Relaxed crystal structures

CrAsO4 (Cmmm), relaxed in r2SCAN+U:
{"group": "Cmmm", "cell": {"a": 6.166, "b": 6.409, "c": 2.89}, "sites": [["Cr", "2a", 0, 0, 0], ["As", "2c", 0.5, 0, 0.5], ["O", "4h", 0.21, 0, 0.5], ["O", "4i", 0, 0.3134, 0]]}

CrAsO4 (P21/c), relaxed in r2SCAN+U:
{"group": "P2_1/c", "cell": {"a": 5.292, "b": 4.439, "c": 5.278, "beta": 112.67}, "sites": [["Cr", "2a", 0, 0, 0], ["As", "2d", 0.5, 0, 0.5], ["O", "4e", 0.8271, 0.3244, 0.1329], ["O", "4e", 0.3568, 0.2889, 0.6719]]}
